Relaxed crystal structures

Pr3Cu3Sb4 (I-43d), relaxed in r2SCAN:
{"group": "I-43d", "cell": {"a": 9.805}, "sites": [["Pr", "12a", 0.375, 0, 0.25], ["Cu", "12b", 0.875, 0, 0.25], ["Sb", "16c", 0.0782, 0.0782, 0.0782]]}

Hf3Pt3Sb4 (I-43d), relaxed in r2SCAN:
{"group": "I-43d", "cell": {"a": 9.402}, "sites": [["Hf", "12a", 0.375, 0, 0.25], ["Pt", "12b", 0.875, 0, 0.25], ["Sb", "16c", 0.0915, 0.0915, 0.0915]]}

Th3Rh3Sb4 (I-43d), relaxed in r2SCAN:
{"group": "I-43d", "cell": {"a": 9.823}, "sites": [["Th", "12a", 0.375, 0, 0.25], ["Rh", "12b", 0.875, 0, 0.25], ["Sb", "16c", 0.0834, 0.0834, 0.0834]]}

Zr3Pd3Sb4 (I-43d), relaxed in r2SCAN:
{"group": "I-43d", "cell": {"a": 9.42}, "sites": [["Zr", "12a", 0.375, 0, 0.25], ["Pd", "12b", 0.875, 0, 0.25], ["Sb", "16c", 0.0889, 0.0889, 0.0889]]}

Ce3Ni3Sb4 (I-43d), relaxed in r2SCAN:
{"group": "I-43d", "cell": {"a": 9.497}, "sites": [["Ce", "12a", 0.375, 0, 0.25], ["Ni", "12b", 0.875, 0, 0.25], ["Sb", "16c", 0.0787, 0.0787, 0.0787]]}

U3Ni3Sb4 (I-43d), relaxed in PBEsol:
{"group": "I-43d", "cell": {"a": 9.252}, "sites": [["U", "12a", 0.375, 0, 0.25], ["Ni", "12b", 0.875, 0, 0.25], ["Sb", "16c", 0.0834, 0.0834, 0.0834]]}

Pr3Ni3Sb4 (I-43d), relaxed in r2SCAN:
{"group": "I-43d", "cell": {"a": 9.695}, "sites": [["Pr", "12a", 0.375, 0, 0.25], ["Ni", "12b", 0.875, 0, 0.25], ["Sb", "16c", 0.0725, 0.0725, 0.0725]]}
